Relaxed surfaces of ThCuCsPo3 (Cmcm)

Miller indices refer to the conventional cell with roughly a = 4.5 Å, b = 17.0 Å, c = 11.9 Å. A slab's termination, or an adsorbate's site, needn't be the most stable one. Unless it was free, the lattice is the bulk crystal's, which may come from another functional.

A (010) slab (4 Cs, 4 Cu, 12 Po and 4 Th atoms), relaxed in r2SCAN+rVV10:
24
Lattice="4.518 0 0 0 11.8349 0 0 0 33.637" pbc="T T F"
Cs 0 8.876 8.602
Po 2.259 6.591 10.429
Po 2.259 11.162 10.429
Po 0 2.959 11.374
Cu 2.259 8.876 11.931
Th 0 0.07 12.602
Th 0 5.848 12.602
Cu 2.259 2.959 13.036
Po 0 8.876 13.563
Po 2.259 0.785 14.744
Po 2.259 5.132 14.744
Cs 2.259 8.876 16.632
Cs 0 2.959 17.005
Po 0 6.703 18.893
Po 0 11.05 18.893
Po 2.259 2.959 20.074
Cu 0 8.876 20.601
Th 2.259 5.987 21.035
Th 2.259 11.765 21.035
Cu 0 2.959 21.706
Po 2.259 8.876 22.263
Po 0 0.673 23.208
Po 0 5.244 23.208
Cs 2.259 2.959 25.035

A (011) slab (6 Cs, 6 Cu, 18 Po and 6 Th atoms), relaxed in r2SCAN+rVV10:
36
Lattice="4.518 0 0 0 20.7606 0 0 0 31.5933" pbc="T T F"
Po 2.259 6.157 8.686
Cu 0 4.771 8.826
Po 0 2.141 9.109
Po 2.259 11.811 10.392
Th 2.259 3.698 10.743
Cs 0 8.419 10.785
Th 0 13.94 11.126
Po 2.259 16.156 11.06
Cs 0 19.446 11.108
Po 0 4.994 12.711
Po 2.259 1.188 12.8
Cu 2.259 11.98 13.11
Cu 0 2.451 13.775
Po 2.259 9.379 13.91
Po 0 13.33 14.115
Po 0 18.835 15.082
Cs 2.259 5.373 15.694
Th 2.259 0.26 15.797
Th 0 10.641 15.797
Cs 2.259 15.908 15.899
Po 0 2.446 16.511
Po 0 7.951 17.478
Po 2.259 11.902 17.683
Cu 0 18.83 17.818
Cu 2.259 9.301 18.483
Po 2.259 20.093 18.794
Po 0 16.287 18.882
Cs 0 1.835 20.485
Po 2.259 5.125 20.533
Th 0 7.341 20.467
Cs 0 12.862 20.808
Th 2.259 17.583 20.85
Po 2.259 9.47 21.202
Po 0 19.14 22.485
Cu 0 16.51 22.767
Po 2.259 15.124 22.908

A (023) slab (6 Cs, 6 Cu, 18 Po and 6 Th atoms), relaxed in r2SCAN+rVV10 with the first 14 atoms held:
36
Lattice="4.518 0 0 2.259 28.1899 0 0 0 28.0392" pbc="T T F"
Po 2.259 3.03 12.002
Cs 2.259 18.018 12.415
Cu 4.518 4.514 12.688
Th 4.518 12.997 13.352
Cu 4.518 21.479 14.016
Cs 2.259 7.975 14.289
Po 2.259 22.963 14.702
Po 4.518 0.502 14.913
Po 2.259 14.641 14.934
Th 2.259 2.772 15.142
Po 4.518 5.042 15.371
Po 4.518 19.093 15.351
Po 4.518 10.771 15.583
Cs 4.518 25.759 15.995
Po 4.518 3.887 8.104
Th 2.259 5.193 9.851
Cs 4.518 0.349 10.463
Po 4.518 15.163 10.998
Po 4.518 6.915 11.336
Cu 2.259 13.807 11.334
Po 4.518 21.059 11.263
Po 4.518 25.488 11.386
Th 2.259 23.243 11.713
Po 2.259 11.218 11.933
Cu 2.259 12.302 16.345
Th 2.259 20.666 17.1
Cu 4.518 1.882 17.157
Cs 4.518 15.957 17.782
Po 2.259 2.403 18.393
Po 4.518 22.519 18.399
Th 4.518 10.7 18.597
Po 2.259 12.9 19.012
Po 2.259 8.501 19.076
Cs 4.518 5.412 19.206
Cu 4.518 19.982 19.175
Po 2.259 18.626 19.519

A (001) slab (4 Cs, 4 Cu, 12 Po and 4 Th atoms), relaxed in r2SCAN+rVV10:
24
Lattice="4.518 0 0 0 17.0568 0 0 0 28.2149" pbc="T T F"
Po 2.259 7.67 7.915
Cs 0 4.629 8.631
Cu 0 8.779 8.799
Po 2.259 1.809 10.041
Po 0 10.814 10.495
Th 2.259 8.613 10.959
Th 0 17.024 11.32
Po 2.259 14.82 11.784
Po 0 6.488 11.978
Cu 2.259 16.497 13.923
Cs 2.259 4.175 14.011
Po 0 1.079 14.128
Po 2.259 9.607 14.087
Cs 0 12.704 14.204
Cu 0 7.969 14.292
Po 2.259 15.017 16.237
Po 0 6.291 16.431
Th 2.259 8.495 16.895
Th 0 0.084 17.256
Po 2.259 2.286 17.72
Po 0 10.337 18.174
Cu 2.259 0.25 19.416
Cs 2.259 13.158 19.584
Po 0 16.198 20.3
